Relaxed surfaces of N10Ti5MgAl4 (P3m1)

Miller indices refer to the conventional cell with roughly a = 3.0 Å, c = 49.5 Å. A slab's termination, or an adsorbate's site, needn't be the most stable one. Unless it was free, the lattice is the bulk crystal's, which may come from another functional.

A (0001) slab (16 Al, 4 Mg, 40 N and 20 Ti atoms), relaxed in r2SCAN with the first 66 atoms held:
80
Lattice="3.0389 0 0 0 5.2635 0 0 0 64.2786" pbc="T T F"
Al 0 0 12.193
Al 1.519 2.632 12.193
N 0 0 14.072
N 1.519 2.632 14.072
Al 0 1.755 14.716
Al 1.519 4.386 14.716
N 0 1.755 16.595
N 1.519 4.386 16.595
Al 0 0 17.238
Al 1.519 2.632 17.238
N 0 0 19.118
N 1.519 2.632 19.118
Al 0 1.755 19.761
Al 1.519 4.386 19.761
N 0 1.755 21.641
N 1.519 4.386 21.641
Al 0 0 22.284
Al 1.519 2.632 22.284
N 0 0 24.164
N 1.519 2.632 24.164
Al 0 1.755 24.807
Al 1.519 4.386 24.807
N 0 1.755 26.687
N 1.519 4.386 26.687
Al 0 0 27.33
Al 1.519 2.632 27.33
N 0 0 29.202
N 1.519 2.632 29.202
Ti 0 1.755 30.199
Ti 1.519 4.386 30.199
N 1.519 0.877 31.469
N 0 3.509 31.469
Ti 0 0 32.692
Ti 1.519 2.632 32.692
N 0 1.755 33.895
N 1.519 4.386 33.895
Ti 1.519 0.877 35.087
Ti 0 3.509 35.087
N 0 0 36.296
N 1.519 2.632 36.296
Ti 0 1.755 37.514
Ti 1.519 4.386 37.514
N 1.519 0.877 38.724
N 0 3.509 38.724
Ti 0 0 39.946
Ti 1.519 2.632 39.946
N 0 1.755 41.074
N 1.519 4.386 41.074
Mg 1.519 0.877 42.412
Mg 0 3.509 42.412
N 0 0 43.757
N 1.519 2.632 43.757
Ti 0 1.755 44.882
Ti 1.519 4.386 44.882
N 1.519 0.877 46.103
N 0 3.509 46.103
Ti 0 0 47.32
Ti 1.519 2.632 47.32
N 0 1.755 48.533
N 1.519 4.386 48.533
Ti 1.519 0.877 49.722
Ti 0 3.509 49.722
N 0 0 50.93
N 1.519 2.632 50.93
Ti 0 1.755 52.162
Ti 1.519 4.386 52.162
Mg 1.519 1.01 7.689
N 0 0.073 8.921
N 1.519 2.571 9.072
Al 1.519 4.34 9.576
Al 0 1.796 9.765
N 1.519 4.39 11.508
N 0 1.751 11.613
N 0 3.526 53.349
N 1.519 0.866 53.388
Ti 1.519 2.602 54.569
Ti 0 0.071 54.755
N 0 1.808 55.612
N 1.519 4.345 55.755
Mg 0 3.451 56.907

A (0001) slab (8 Al, 2 Mg, 20 N and 10 Ti atoms), relaxed in r2SCAN with the first 32 atoms held:
40
Lattice="3.0389 0 0 -1.5194 2.6318 0 0 0 62.4064" pbc="T T F"
N 0 1.755 12.043
Ti 1.519 0.877 13.235
N 0 0 14.444
Ti 0 1.755 15.662
N 1.519 0.877 16.871
Ti 0 0 18.093
N 0 1.755 19.222
Mg 1.519 0.877 20.56
N 0 0 21.905
Ti 0 1.755 23.029
N 1.519 0.877 24.251
Ti 0 0 25.468
N 0 1.755 26.681
Ti 1.519 0.877 27.87
N 0 0 29.078
Ti 0 1.755 30.31
N 1.519 0.877 31.508
Ti 0 0 32.689
N 0 1.755 33.903
Mg 1.519 0.877 35.076
N 0 0 36.695
Al 0 1.755 37.4
N 0 1.755 39.278
Al 0 0 39.919
N 0 0 41.799
Al 0 1.755 42.442
N 0 1.755 44.322
Al 0 0 44.965
N 0 0 46.844
Al 0 1.755 47.488
N 0 1.755 49.367
Al 0 0 50.01
N 0 0 7.426
Ti 0 1.755 8.15
N 1.519 0.877 9.696
Ti 0 0 10.802
N 0 0 51.895
Al 0 1.755 52.533
N 0 1.755 54.43
Al 0 0 55.112

A (01-13) slab (32 Al, 8 Mg, 80 N and 40 Ti atoms), relaxed in r2SCAN with the first 68 atoms held:
160
Lattice="3.0389 0 0 -1.5194 50.2033 0 0 0 26.4345" pbc="T T F"
Al 0 43.754 11.037
Ti 0 21.337 11.054
Ti 1.519 26.234 11.162
N 1.519 48.24 11.211
N 1.519 2.897 11.325
Al 0 31.025 11.287
N 0 7.802 11.432
N 1.519 12.659 11.547
N 0 40.627 11.535
Al 1.519 46.383 11.507
N 0 17.763 11.623
N 1.519 22.668 11.73
N 0 27.571 11.838
Al 0 38.771 11.831
Ti 0 4.243 11.999
N 1.519 43.257 12.004
Ti 1.519 9.143 12.107
Mg 0 14.118 12.203
Ti 1.519 19.103 12.298
N 0 35.644 12.328
Al 1.519 41.4 12.3
Ti 0 24.023 12.403
N 0 0.797 12.548
Mg 1.519 28.868 12.519
Al 0 33.788 12.624
N 1.519 5.569 12.676
N 0 10.475 12.783
N 1.519 38.274 12.798
Al 1.519 49.151 12.842
N 1.519 15.585 12.858
N 0 20.439 12.973
N 1.519 25.343 13.081
N 0 30.604 13.131
Al 1.519 36.418 13.094
Ti 1.519 1.919 13.258
N 1.519 46.024 13.34
Ti 0 6.884 13.355
Ti 1.519 11.82 13.457
Ti 0 16.833 13.548
N 1.519 33.293 13.591
Al 1.519 44.168 13.636
Ti 1.519 21.751 13.653
Ti 0 26.648 13.761
N 0 48.654 13.81
N 0 3.311 13.924
Al 1.519 31.439 13.886
N 1.519 8.216 14.031
N 0 13.073 14.146
N 1.519 41.041 14.134
Al 0 46.797 14.106
N 1.519 18.177 14.222
N 0 23.081 14.329
N 1.519 27.985 14.437
Al 1.519 39.185 14.43
Ti 1.519 4.657 14.598
N 0 43.671 14.603
Ti 0 9.557 14.706
Mg 1.519 14.532 14.802
Ti 0 19.517 14.897
N 1.519 36.058 14.927
Al 0 41.814 14.899
Ti 1.519 24.437 15.002
N 1.519 1.21 15.147
Mg 0 29.282 15.118
Al 1.519 34.202 15.223
N 0 5.983 15.275
N 1.519 10.889 15.382
N 0 38.688 15.397
N 0 0.118 7.35
N 1.519 4.984 7.75
N 1.519 14.964 7.844
Al 1.519 48.61 7.82
N 0 19.804 8.025
Ti 1.519 1.068 8.148
N 1.519 24.745 8.135
N 1.519 45.202 8.092
Ti 0 6.01 8.304
Ti 0 15.866 8.41
Ti 1.519 11.015 8.531
N 0 47.865 8.523
Ti 1.519 20.826 8.569
Al 1.519 43.517 8.575
Ti 0 25.854 8.704
N 0 2.478 8.801
Al 0 45.949 8.753
N 1.519 7.482 8.888
N 1.519 40.19 8.908
N 0 12.131 8.968
N 1.519 17.388 9.146
N 0 22.272 9.203
Ti 1.519 3.8 9.272
N 1.519 27.174 9.335
N 0 42.821 9.33
Al 1.519 38.502 9.37
Ti 0 8.645 9.544
Mg 1.519 13.705 9.521
Ti 0 18.614 9.558
Ti 1.519 23.589 9.608
Al 0 40.931 9.577
N 1.519 35.208 9.69
N 1.519 0.356 9.935
Mg 0 28.631 9.965
N 0 5.137 10.097
N 0 37.824 10.132
N 1.519 10.055 10.228
Al 1.519 33.523 10.162
N 0 15.154 10.3
Al 0 48.73 10.275
N 1.519 19.998 10.38
Al 0 35.94 10.371
N 0 24.914 10.474
Ti 0 1.54 10.717
N 1.519 30.133 10.667
N 0 45.628 10.702
Ti 1.519 6.492 10.82
N 0 32.875 10.941
Ti 0 11.413 10.963
Ti 1.519 16.406 11.003
N 0 15.989 15.457
N 1.519 20.848 15.565
Al 0 49.579 15.555
Ti 0 2.42 15.681
N 0 25.775 15.69
Al 0 36.83 15.691
N 1.519 31.012 15.759
Ti 1.519 7.382 15.942
Ti 1.519 17.307 16.021
N 0 46.423 16.015
Ti 0 12.338 16.205
Ti 0 22.235 16.195
N 0 33.717 16.204
Ti 1.519 27.169 16.362
Al 0 44.56 16.372
N 1.519 49.066 16.424
N 1.519 3.71 16.541
Al 0 31.867 16.465
Al 1.519 47.323 16.514
N 0 8.562 16.584
N 1.519 13.532 16.706
N 0 18.584 16.835
N 0 41.426 16.812
Ti 0 4.96 16.947
N 1.519 23.493 16.951
N 0 28.373 17.035
Ti 1.519 10.064 17.182
Ti 1.519 19.82 17.248
Al 0 39.559 17.163
N 1.519 44.057 17.238
Mg 0 14.864 17.326
Al 1.519 42.311 17.322
Ti 0 24.741 17.368
N 0 36.415 17.622
N 0 11.072 17.721
Mg 1.519 29.655 17.696
Al 0 34.539 17.977
N 1.519 39.055 18.028
Al 1.519 37.308 18.122
N 0 31.3 18.366
N 1.519 33.993 18.821
Al 1.519 32.24 18.903
